Relaxed structures from a DFT study of interstitial H in amorphous In-Zn oxide (In:Zn = 2:1)

They can include metastable forms and reference structures, such as a clean host or a free molecule. Learned potentials proposed many of the starting structures, and made any amorphous part.

A periodic cell (HIn48O96Zn24, charge +1), relaxed in HSE06:
169
Lattice="13.0532 0 0 0 13.0532 0 0 0 13.0532" pbc="T T T"
O 9.87 8.896 0.22
O 6.555 3.737 0.344
O 0.16 7.751 0.311
Zn 4.506 4.58 0.366
In 0.924 12.189 0.361
O 5.201 6.358 0.507
Zn 10.246 10.822 0.46
O 4.761 11.454 0.517
O 5.221 1.009 0.663
Zn 6.57 10.6 0.72
In 11.052 0.731 0.82
O 9.227 12.705 0.808
Zn 3.453 7.242 0.943
O 11.976 11.831 0.876
In 7.366 5.532 0.982
O 2.451 0.512 1.125
O 12.537 4.958 1.069
O 2.598 5.508 1.113
O 12.923 1.568 1.201
O 9.391 4.655 1.204
O 3.359 9.046 1.506
O 7.926 7.453 1.631
O 3.962 3.203 1.715
Zn 5.876 2.529 1.766
In 4.226 12.831 2.024
Zn 7.925 0.028 2.156
In 0.011 6.965 2.187
Zn 9.701 8.409 2.25
In 12.34 3.274 2.293
O 10.53 2.045 2.387
Zn 8.848 3.054 2.36
O 7.056 11.247 2.418
O 1.192 11.57 2.412
O 10.267 10.373 2.529
O 7.388 1.822 2.71
O 11.056 7.125 2.713
In 1.038 0.78 2.776
In 12.257 10.864 2.846
In 2.649 4.4 2.95
Zn 10.183 5.469 2.89
O 6.464 5.43 3.018
O 0.42 8.969 2.983
In 2.466 9.965 3.063
In 6.706 7.513 3.324
O 1.084 2.974 3.404
O 3.973 11.49 3.542
O 1.233 5.94 3.561
O 12.287 0.003 3.734
O 11.585 4.377 3.835
O 8.981 4.279 3.917
O 8.43 8.761 3.869
Zn 5.652 10.581 3.946
In 8.734 10.844 3.91
O 8.943 12.932 3.932
Zn 10.59 0.935 4.099
O 2.476 0.86 4.179
O 5.337 8.693 4.326
O 5.309 0.865 4.454
O 3.509 3.997 4.898
In 7.268 4.805 4.886
In 7.289 0.659 4.994
O 12.167 10.462 4.974
In 12.991 5.255 5.064
In 0.401 8.794 5.082
O 2.336 9.434 5.059
O 6.958 11.421 5.07
Zn 4.814 2.575 5.299
Zn 10.221 3.666 5.325
In 1.801 2.387 5.444
O 7.093 6.82 5.378
Zn 12.898 12.345 5.387
In 3.686 12.811 5.401
O 10.079 1.792 5.763
In 8.651 8.191 5.823
O 6.656 3.008 5.88
O 12.72 7.119 5.904
H 11.271 7.363 6.149
O 9.34 10.292 6.092
In 5.378 7.949 6.326
O 1.518 12.155 6.309
O 1.202 4.193 6.376
O 11.579 4.508 6.488
O 3.498 1.653 6.576
O 10.36 7.459 6.599
O 4.419 11.379 6.612
O 0.248 1.674 6.698
O 8.734 4.747 6.667
In 3.044 5.064 6.816
In 11.306 10.329 6.889
O 7.936 0.086 6.968
In 2.457 10.308 6.98
In 7.512 10.96 6.971
O 11.627 12.415 7.048
O 4.894 6.032 7.122
O 7.182 8.814 7.23
O 0.362 9.428 7.323
In 10.029 0.656 7.503
O 4.03 8.953 7.596
In 7.665 3.405 7.715
In 10.321 5.647 7.745
In 12.694 3.316 7.802
Zn 0.441 7.406 7.812
O 2.14 6.546 7.915
In 0.542 0.028 7.968
O 3.536 3.837 8.616
In 3.609 1.763 8.656
O 8.829 2.029 8.702
In 4.675 11.554 8.682
O 5.249 0.56 8.844
Zn 5.166 5.1 8.829
O 10.932 9.768 8.801
O 2.636 11.505 8.777
O 11.98 6.701 8.851
O 6.792 11.29 8.896
In 7.34 0.415 9.037
O 11.013 4.129 9.043
Zn 7.573 7.924 8.985
In 3.427 7.725 9.114
O 9.049 6.65 9.179
O 6.482 3.853 9.31
O 1.74 1.139 9.351
O 11.829 1.429 9.373
Zn 0.047 9.791 9.417
O 9.345 12.605 9.386
O 0.74 3.847 9.514
O 0.05 11.74 9.545
O 1.696 8.686 9.745
In 10.607 7.99 9.88
O 5.832 8.175 9.861
Zn 9.588 10.726 9.854
O 4.155 6.066 10.227
O 8.571 9.139 10.282
In 10.219 2.701 10.357
In 12.365 5.271 10.371
In 2.69 4.505 10.489
In 2.029 12.341 10.564
In 11.618 12.723 10.633
In 6.623 10.009 10.7
O 4.714 10.981 10.796
In 0.357 2.248 10.893
Zn 8.873 5.66 10.91
O 12.259 8.734 10.973
O 7.035 1.076 11.103
O 8.68 3.784 11.206
O 1.167 5.865 11.303
O 3.555 0.582 11.354
In 6.648 3.206 11.354
O 11.818 3.589 11.635
O 10.762 6.301 11.575
In 1.206 7.984 11.601
O 10.298 11.413 11.572
O 0.349 0.301 11.71
O 4.444 3.54 11.667
In 5.445 7.165 11.668
O 10.419 1.133 11.835
In 8.731 12.921 11.828
In 5.372 12.801 11.918
O 7.502 6.465 12.003
O 3.366 8.046 12.02
O 1.799 3.238 12.091
O 1.876 10.908 12.125
O 7.168 11.593 12.055
O 6.332 9.046 12.6
In 3.691 9.993 12.616
Zn 11.442 8.01 12.651
Zn 8.14 8.183 12.798
In 3.347 2.023 12.906
Zn 10.847 4.76 12.966
Zn 1.098 4.893 13.049

A periodic cell (HIn48O96Zn24, charge +1), relaxed in r2SCAN:
169
Lattice="13.0532 0 0 0 13.0532 0 0 0 13.0532" pbc="T T T"
Zn 11.251 7.66 0.013
O 9.796 8.94 0.163
Zn 4.543 4.529 0.3
O 0.109 7.837 0.327
O 6.633 3.704 0.419
In 0.935 12.167 0.359
O 5.179 6.335 0.525
Zn 10.211 10.833 0.494
O 4.741 11.454 0.565
O 5.249 1.002 0.686
Zn 6.56 10.596 0.737
In 11.075 0.733 0.83
O 9.246 12.704 0.811
O 11.979 11.802 0.88
O 12.569 4.929 0.994
In 7.379 5.52 1.009
Zn 3.459 7.161 1.009
O 2.438 0.517 1.106
O 2.599 5.462 1.068
O 12.94 1.577 1.215
O 9.402 4.614 1.171
O 3.288 8.968 1.412
O 7.891 7.463 1.633
O 3.985 3.178 1.709
Zn 5.89 2.516 1.804
In 0.115 6.881 2.143
O 11.029 7.122 2.131
In 4.206 12.892 2.089
Zn 7.947 0.009 2.173
In 12.357 3.305 2.312
Zn 9.605 8.456 2.261
O 10.557 2.067 2.421
Zn 8.857 3.051 2.36
O 7.097 11.227 2.412
O 1.209 11.499 2.401
O 10.255 10.352 2.532
In 1.018 0.738 2.81
O 7.412 1.811 2.762
Zn 10.197 5.525 2.783
In 12.279 10.76 2.837
In 2.694 4.328 2.949
O 6.427 5.433 3.02
O 0.44 8.845 3.036
In 2.499 9.906 3.062
In 6.665 7.528 3.337
O 1.062 2.944 3.46
O 1.31 5.877 3.517
O 3.981 11.455 3.543
O 11.627 4.577 3.776
O 12.291 12.975 3.757
O 9.004 4.355 3.861
O 8.416 8.747 3.89
Zn 5.682 10.583 3.895
O 8.994 12.946 3.935
In 8.753 10.855 3.97
O 2.557 0.834 4.123
Zn 10.646 0.935 4.122
O 5.266 8.717 4.302
O 5.306 0.883 4.441
O 3.506 3.951 4.928
In 7.267 4.822 4.872
In 7.324 0.756 4.965
O 12.135 10.315 4.95
O 6.92 11.499 5.018
In 0.053 5.243 5.095
O 2.361 9.452 5.06
In 0.444 8.677 5.162
Zn 10.229 3.768 5.292
Zn 4.83 2.571 5.351
O 7.027 6.838 5.389
Zn 12.838 12.158 5.411
In 3.724 12.76 5.411
In 1.831 2.324 5.47
O 10.099 1.87 5.739
O 6.72 2.998 5.882
In 8.62 8.161 5.88
O 9.222 10.34 6.098
O 0.51 6.929 6.155
In 5.284 7.943 6.328
O 1.527 12.149 6.285
O 1.228 4.11 6.448
O 11.598 4.599 6.442
O 3.515 1.58 6.609
O 0.163 1.653 6.63
O 8.806 4.882 6.592
O 10.477 7.772 6.568
O 4.493 11.319 6.654
In 11.181 10.005 6.829
In 2.994 5.095 6.883
In 7.362 10.989 6.936
O 7.939 0.1 6.955
In 2.442 10.293 6.991
O 11.581 12.265 7.03
O 4.867 5.993 7.1
O 7.067 8.839 7.229
O 0.352 9.443 7.301
In 10.044 0.604 7.425
In 10.436 5.917 7.63
O 3.857 8.81 7.623
In 7.795 3.522 7.704
In 12.587 3.292 7.767
In 0.476 0.028 7.913
Zn 0.624 7.404 8.073
O 2.209 6.261 8.493
O 3.587 3.814 8.608
In 3.599 1.764 8.716
O 8.875 2.042 8.655
In 4.674 11.609 8.726
Zn 5.197 5.075 8.831
O 2.636 11.441 8.803
O 5.266 0.591 8.864
Zn 7.526 7.931 8.942
O 10.954 9.774 8.867
O 6.809 11.329 8.928
In 7.36 0.471 9.017
O 10.926 4.246 8.981
O 11.967 6.865 8.965
O 9.005 6.671 9.152
O 1.697 1.13 9.321
O 11.826 1.473 9.295
O 6.609 3.933 9.318
Zn 13.021 9.865 9.262
In 3.472 7.814 9.388
O 9.373 12.651 9.438
O 0.639 3.876 9.463
O 0.041 11.774 9.541
O 1.454 8.62 9.69
Zn 9.559 10.771 9.794
O 5.804 8.204 9.862
In 10.489 8.034 10.024
In 2.49 4.775 10.199
O 8.551 9.168 10.244
In 10.221 2.713 10.288
O 4.277 5.991 10.313
In 12.281 5.302 10.361
In 1.984 12.325 10.555
In 11.592 12.766 10.602
In 6.624 10.026 10.706
In 0.403 2.259 10.85
Zn 8.81 5.632 10.83
O 4.717 11 10.818
O 7.068 1.058 11.106
O 12.099 8.999 11.149
O 3.541 0.546 11.319
O 8.733 3.781 11.266
O 1.05 5.971 11.321
In 6.691 3.188 11.386
H 11.726 9.809 11.543
O 11.806 3.579 11.591
O 10.706 6.345 11.606
O 10.366 11.347 11.56
O 0.343 0.314 11.714
O 4.594 3.404 11.711
In 5.482 7.128 11.683
In 1.144 8.122 11.663
O 3.365 8.129 11.728
O 10.435 1.138 11.822
In 8.752 12.902 11.815
O 1.873 3.307 11.949
O 7.519 6.467 12.01
In 5.387 12.815 11.953
O 1.822 10.817 12.1
O 7.185 11.573 12.095
O 6.267 9.044 12.611
In 3.721 9.995 12.592
Zn 8.089 8.205 12.811
In 3.354 2.026 12.853
Zn 10.811 4.629 12.926
Zn 1.127 4.848 12.972

A periodic cell (HIn48O96Zn24, charge +1), relaxed in HSE06:
169
Lattice="13.0532 0 0 0 13.0532 0 0 0 13.0532" pbc="T T T"
O 9.783 8.948 0.209
Zn 4.559 4.526 0.297
O 0.137 7.805 0.321
O 6.646 3.709 0.414
In 0.923 12.196 0.358
O 5.172 6.342 0.494
Zn 10.215 10.842 0.507
O 4.753 11.421 0.524
O 5.249 0.968 0.68
Zn 6.573 10.593 0.714
In 11.065 0.732 0.831
O 9.244 12.701 0.789
O 11.979 11.817 0.891
O 12.58 4.894 1.002
In 7.389 5.51 1.021
Zn 3.477 7.164 1.027
O 2.434 0.525 1.112
O 2.603 5.466 1.085
O 12.932 1.544 1.244
O 9.404 4.601 1.174
O 3.272 8.982 1.396
O 3.981 3.175 1.689
O 7.896 7.439 1.656
Zn 5.895 2.494 1.773
In 4.186 12.824 2
In 0.101 6.896 2.146
O 11.045 7.109 2.165
Zn 7.955 13.045 2.165
In 12.371 3.283 2.317
Zn 9.635 8.45 2.268
O 10.563 2.05 2.419
Zn 8.862 3.038 2.379
O 7.098 11.207 2.409
O 1.202 11.511 2.387
O 10.267 10.362 2.56
In 1.021 0.725 2.824
O 7.41 1.788 2.753
Zn 10.218 5.496 2.781
In 2.689 4.32 2.939
In 12.277 10.79 2.857
O 6.449 5.436 3.033
O 0.436 8.868 3.031
In 2.481 9.925 3.035
O 1.08 2.933 3.446
In 6.691 7.512 3.358
O 1.288 5.871 3.494
O 3.986 11.476 3.514
O 11.637 4.532 3.783
O 12.301 12.958 3.781
O 9.011 4.344 3.875
O 8.433 8.738 3.899
Zn 5.67 10.571 3.89
O 8.978 12.923 3.943
In 8.742 10.839 3.967
Zn 10.638 0.913 4.117
O 2.49 0.813 4.194
O 5.293 8.695 4.313
O 5.319 0.905 4.51
O 3.497 3.967 4.912
In 7.289 4.824 4.881
In 7.312 0.707 4.963
O 2.35 9.521 5.037
O 12.133 10.316 4.97
O 6.912 11.47 5.031
In 0.043 5.261 5.074
In 0.462 8.71 5.15
Zn 10.237 3.753 5.305
Zn 4.84 2.607 5.38
O 7.049 6.828 5.401
Zn 12.836 12.155 5.45
In 3.741 12.798 5.408
In 1.819 2.343 5.478
O 10.11 1.854 5.736
O 6.709 3.057 5.912
In 8.618 8.166 5.882
O 0.453 6.959 6.109
O 9.225 10.341 6.101
In 5.291 7.933 6.332
O 1.23 4.146 6.421
O 11.6 4.632 6.436
O 1.483 12.17 6.379
O 3.505 1.617 6.609
O 8.816 4.869 6.617
O 10.439 7.788 6.627
O 0.16 1.705 6.661
O 4.434 11.36 6.665
In 11.176 9.999 6.83
In 3.001 5.097 6.872
In 7.379 10.978 6.94
O 7.926 0.093 6.951
In 2.448 10.325 6.988
O 4.855 5.999 7.092
O 11.545 12.285 7.055
O 7.067 8.835 7.218
O 0.375 9.436 7.288
In 10.006 0.605 7.41
In 10.422 5.906 7.632
O 3.844 8.799 7.6
In 7.788 3.527 7.721
In 12.599 3.349 7.752
In 0.412 0.086 7.946
Zn 0.601 7.397 8.036
O 2.202 6.275 8.463
O 8.87 2.033 8.642
O 3.568 3.824 8.606
In 3.599 1.78 8.693
In 4.667 11.618 8.733
Zn 5.181 5.08 8.837
O 5.25 0.596 8.867
Zn 7.537 7.938 8.938
O 11.011 9.783 8.869
O 2.661 11.333 8.875
O 6.783 11.326 8.9
In 7.344 0.464 9.014
O 10.939 4.222 8.968
O 11.961 6.835 8.958
O 9.014 6.669 9.164
Zn 0.022 9.904 9.22
O 1.725 1.123 9.321
O 11.851 1.452 9.342
O 6.591 3.931 9.313
In 3.448 7.83 9.369
O 0.638 3.883 9.454
O 9.32 12.652 9.465
O 0.053 11.796 9.557
O 1.408 8.597 9.704
Zn 9.603 10.78 9.791
O 5.819 8.203 9.862
In 10.497 8.031 9.97
In 2.468 4.802 10.168
O 8.569 9.189 10.2
In 10.231 2.702 10.283
O 4.251 6.015 10.301
In 12.263 5.289 10.361
In 1.998 12.34 10.549
In 11.629 12.778 10.649
In 6.642 10.023 10.697
In 0.412 2.273 10.842
O 4.753 11.001 10.819
Zn 8.827 5.633 10.858
O 7.067 1.052 11.098
O 8.725 3.763 11.22
O 11.997 8.941 11.23
O 3.549 0.525 11.349
O 1.037 5.952 11.311
In 6.7 3.179 11.381
H 11.643 9.805 11.505
O 11.807 3.571 11.578
O 10.713 6.324 11.608
O 10.405 11.352 11.553
O 0.364 0.34 11.719
O 4.622 3.384 11.72
In 5.488 7.136 11.667
In 1.14 8.08 11.654
O 3.351 8.156 11.685
O 10.434 1.135 11.832
In 8.766 12.896 11.788
O 1.889 3.306 11.932
In 5.403 12.809 11.933
O 7.515 6.454 12.022
O 1.83 10.87 12.111
O 7.204 11.574 12.074
O 6.3 9.036 12.59
In 3.696 10.002 12.558
In 3.365 2.026 12.84
Zn 8.09 8.179 12.843
Zn 10.841 4.651 12.941
Zn 1.145 4.843 12.976
Zn 11.277 7.73 12.996

A periodic cell (HIn48O96Zn24, charge -1), relaxed in r2SCAN:
169
Lattice="13.0532 0 0 0 13.0532 0 0 0 13.0532" pbc="T T T"
O 9.875 8.879 0.196
Zn 4.399 4.621 0.31
O 0.184 7.838 0.28
In 0.97 12.236 0.389
Zn 10.255 10.807 0.455
O 7.068 3.507 0.563
O 5.238 6.319 0.578
O 4.761 11.473 0.622
O 5.292 1.013 0.712
Zn 6.569 10.566 0.712
In 11.087 0.728 0.794
O 9.264 12.695 0.801
Zn 3.426 7.232 0.949
O 11.998 11.81 0.858
O 12.597 4.963 0.982
O 2.634 5.47 1.023
In 7.403 5.505 0.988
O 2.5 0.559 1.193
O 12.971 1.536 1.209
O 9.503 4.739 1.186
O 7.953 7.446 1.615
O 3.373 9.013 1.55
O 4.04 3.224 1.738
Zn 5.921 2.543 1.815
In 0.044 6.945 2.114
Zn 8.812 3.072 2.193
In 12.387 3.291 2.245
In 4.291 12.948 2.186
Zn 7.978 13.048 2.157
O 10.538 2.079 2.332
Zn 9.697 8.39 2.268
O 7.144 11.211 2.354
O 1.216 11.546 2.422
O 10.277 10.336 2.502
O 11.101 7.148 2.72
O 7.424 1.767 2.814
In 12.281 10.808 2.832
In 1.046 0.755 2.853
In 2.701 4.37 2.946
Zn 10.227 5.488 2.881
O 6.461 5.412 2.986
O 0.46 8.918 3.006
In 2.5 9.947 3.133
In 6.677 7.516 3.287
O 1.115 2.946 3.415
O 1.277 5.893 3.448
O 3.986 11.463 3.6
O 8.997 4.257 3.829
O 11.641 4.4 3.795
Zn 5.731 10.59 3.766
O 12.301 12.993 3.773
O 8.409 8.738 3.879
O 9.045 12.919 3.903
In 8.792 10.834 3.961
Zn 10.641 0.961 4.055
O 5.292 8.757 4.198
O 2.497 0.791 4.254
O 5.253 0.844 4.307
In 7.292 4.796 4.836
In 7.311 0.736 4.878
O 3.56 3.917 4.892
O 6.952 11.544 4.885
In 0.041 5.247 5.035
O 12.083 10.348 4.964
In 0.359 8.697 5.111
O 2.253 9.556 5.143
Zn 4.847 2.514 5.29
Zn 10.243 3.692 5.253
O 6.948 6.802 5.361
Zn 12.837 12.18 5.439
In 1.894 2.382 5.501
H 3.538 6.748 5.5
In 3.733 12.7 5.468
O 10.105 1.82 5.72
O 6.697 2.984 5.856
In 8.51 8.201 5.886
O 0.314 6.968 6.095
O 9.124 10.381 6.118
In 5.138 7.905 6.197
O 1.289 4.198 6.399
O 11.576 4.607 6.393
O 1.498 12.133 6.374
O 3.589 1.552 6.608
O 0.213 1.698 6.641
O 8.768 4.834 6.571
O 10.35 7.811 6.621
In 3.105 5.32 6.691
O 4.882 11.514 6.707
In 11.091 10.027 6.83
O 7.832 0.129 6.92
In 7.114 11.023 6.855
O 11.567 12.284 7.035
O 6.938 8.848 7.183
In 2.227 10.241 7.151
In 9.951 0.536 7.376
O 0.237 9.403 7.377
In 10.386 5.898 7.566
O 4.905 6.252 7.598
O 3.911 9.032 7.568
In 12.614 3.354 7.708
In 7.765 3.477 7.698
In 0.422 0.089 7.968
Zn 0.595 7.408 8.017
O 2.165 6.264 8.379
O 8.886 2.018 8.634
O 3.595 3.827 8.56
In 3.635 1.774 8.699
O 11.947 6.792 8.84
O 2.66 11.539 8.775
In 4.684 11.537 8.776
O 10.923 4.203 8.927
Zn 7.458 7.93 8.883
O 10.887 9.835 8.861
O 5.238 0.548 9.031
In 7.336 0.455 9.025
Zn 5.221 4.967 9.009
O 6.834 11.303 8.96
O 8.966 6.668 9.097
In 3.652 7.683 9.12
O 1.734 1.149 9.344
O 11.899 1.42 9.344
O 6.59 3.742 9.358
O 0.612 3.867 9.434
Zn 12.973 9.805 9.387
O 9.36 12.643 9.385
O 1.726 8.665 9.603
O 0.068 11.742 9.554
Zn 9.465 10.762 9.793
In 10.516 8.035 9.893
O 5.759 8.193 9.887
In 2.416 4.819 10.05
O 8.521 9.114 10.246
In 10.262 2.681 10.259
In 12.237 5.303 10.315
O 4.199 5.97 10.407
In 2 12.336 10.567
In 11.599 12.7 10.622
In 6.616 10.005 10.724
Zn 8.833 5.659 10.798
In 0.425 2.259 10.852
O 4.692 10.96 10.876
O 12.26 8.767 10.952
O 7.101 1.045 11.133
O 8.801 3.801 11.223
O 1.026 5.945 11.255
O 3.528 0.54 11.409
In 6.814 3.151 11.497
O 10.702 6.352 11.534
In 1.217 8.074 11.53
O 11.827 3.591 11.583
O 10.269 11.366 11.553
O 0.349 0.314 11.722
In 5.446 7.139 11.724
O 10.446 1.128 11.803
In 8.744 12.9 11.825
O 1.927 3.308 11.936
O 4.762 3.41 11.887
O 7.499 6.422 11.986
O 3.358 8.062 12.044
In 5.381 12.806 11.979
O 1.846 10.877 12.136
O 7.166 11.567 12.091
Zn 11.462 8.029 12.633
O 6.34 9.003 12.619
In 3.683 10.017 12.693
Zn 8.163 8.148 12.783
In 3.4 2.04 12.901
Zn 10.855 4.743 12.9
Zn 1.142 4.869 12.927

A periodic cell (HIn48O96Zn24, charge -1), relaxed in HSE06:
169
Lattice="13.0532 0 0 0 13.0532 0 0 0 13.0532" pbc="T T T"
O 9.887 8.879 0.198
Zn 4.421 4.612 0.319
O 0.186 7.799 0.276
Zn 10.26 10.805 0.45
In 0.939 12.262 0.39
O 7.002 3.541 0.541
O 5.241 6.325 0.554
O 4.77 11.432 0.552
O 5.284 0.973 0.697
Zn 6.588 10.566 0.672
In 11.071 0.719 0.8
O 9.258 12.686 0.776
O 11.989 11.81 0.872
O 12.596 4.914 0.988
O 2.644 5.467 1.041
In 7.405 5.504 0.999
Zn 3.449 7.237 0.951
O 2.481 0.56 1.175
O 12.959 1.486 1.25
O 9.487 4.7 1.195
O 3.351 9.036 1.542
O 7.965 7.436 1.622
O 4.03 3.204 1.72
Zn 5.919 2.507 1.794
In 4.24 12.847 2.041
In 0.048 6.948 2.119
Zn 7.984 13.02 2.146
O 10.548 2.055 2.341
Zn 8.823 3.054 2.251
In 12.405 3.26 2.256
Zn 9.721 8.383 2.267
O 7.138 11.186 2.341
O 1.211 11.554 2.411
O 10.288 10.332 2.522
O 11.11 7.116 2.697
O 7.425 1.739 2.802
In 1.059 0.733 2.879
In 2.698 4.343 2.937
Zn 10.246 5.449 2.872
In 12.278 10.821 2.85
O 6.496 5.432 3.005
O 0.448 8.93 3.012
In 2.485 9.968 3.113
In 6.711 7.514 3.3
O 1.13 2.917 3.408
O 1.258 5.864 3.424
O 4.008 11.503 3.559
Zn 5.728 10.575 3.745
O 11.651 4.361 3.8
O 12.31 12.967 3.793
O 9.001 4.255 3.862
O 8.433 8.724 3.888
O 9.04 12.887 3.899
In 8.789 10.811 3.96
Zn 10.642 0.934 4.059
O 5.319 8.739 4.197
O 2.461 0.765 4.316
O 5.314 0.911 4.455
In 7.329 0.676 4.878
O 3.539 3.924 4.884
In 7.313 4.826 4.862
O 6.949 11.509 4.889
In 0.03 5.255 5.015
O 12.077 10.339 4.987
In 0.38 8.728 5.116
O 2.24 9.629 5.115
Zn 10.246 3.684 5.283
Zn 4.867 2.581 5.394
H 3.506 6.766 5.437
O 6.972 6.819 5.375
In 1.893 2.386 5.519
Zn 12.822 12.172 5.475
In 3.816 12.764 5.451
O 10.095 1.803 5.714
In 8.517 8.211 5.894
O 6.664 3.136 5.955
O 0.301 6.983 6.046
O 9.12 10.377 6.117
In 5.152 7.905 6.19
O 1.287 4.22 6.372
O 11.585 4.634 6.391
O 1.437 12.145 6.454
O 3.567 1.58 6.638
O 8.8 4.856 6.6
In 3.079 5.376 6.626
O 0.213 1.735 6.679
O 10.338 7.826 6.652
O 4.842 11.513 6.708
In 11.082 10.028 6.835
O 7.83 0.116 6.914
In 7.105 11.01 6.856
In 2.246 10.284 7.134
O 11.524 12.3 7.057
O 6.942 8.85 7.179
In 9.923 0.547 7.378
O 0.278 9.39 7.383
O 4.876 6.243 7.548
O 3.872 8.991 7.514
In 10.396 5.907 7.571
In 12.637 3.406 7.695
In 7.774 3.542 7.744
In 0.369 0.117 7.996
Zn 0.582 7.403 7.979
O 2.158 6.269 8.344
O 8.864 2.028 8.622
O 3.585 3.816 8.603
In 3.609 1.78 8.715
O 11.955 6.771 8.842
O 2.679 11.49 8.818
In 4.683 11.586 8.778
O 10.936 4.187 8.919
Zn 7.475 7.942 8.888
O 10.91 9.832 8.855
O 6.806 11.312 8.936
In 7.329 0.459 9.014
O 5.238 0.583 9.012
Zn 5.183 4.981 8.99
O 8.989 6.679 9.114
In 3.636 7.693 9.094
O 1.727 1.138 9.355
O 11.892 1.395 9.381
O 0.611 3.867 9.434
O 6.624 3.857 9.394
Zn 13.009 9.805 9.394
O 9.307 12.656 9.401
O 1.744 8.645 9.646
O 0.07 11.748 9.573
Zn 9.499 10.774 9.789
In 10.533 8.035 9.87
O 5.759 8.191 9.878
In 2.4 4.847 10.015
O 8.526 9.138 10.216
In 10.266 2.672 10.255
In 12.224 5.288 10.32
O 4.171 6.009 10.385
In 1.997 12.345 10.566
In 6.619 10.005 10.703
In 11.628 12.709 10.662
In 0.424 2.267 10.85
Zn 8.835 5.648 10.808
O 12.261 8.736 10.942
O 4.711 10.96 10.86
O 7.097 1.054 11.122
O 8.807 3.78 11.214
O 1.017 5.912 11.252
O 3.541 0.532 11.402
In 6.81 3.162 11.489
O 10.709 6.331 11.539
In 1.211 8.017 11.531
O 10.289 11.383 11.543
O 11.825 3.577 11.568
O 0.352 0.332 11.729
In 5.452 7.142 11.709
O 10.444 1.129 11.817
In 8.751 12.906 11.796
O 4.757 3.4 11.879
In 5.394 12.804 11.936
O 1.912 3.28 11.952
O 7.499 6.413 11.992
O 3.35 8.058 12.061
O 7.176 11.577 12.054
O 1.851 10.931 12.152
Zn 11.461 8.005 12.62
O 6.373 8.998 12.586
In 3.651 10.01 12.655
Zn 8.172 8.131 12.791
In 3.404 2.042 12.877
Zn 10.857 4.722 12.91
Zn 1.157 4.85 12.941
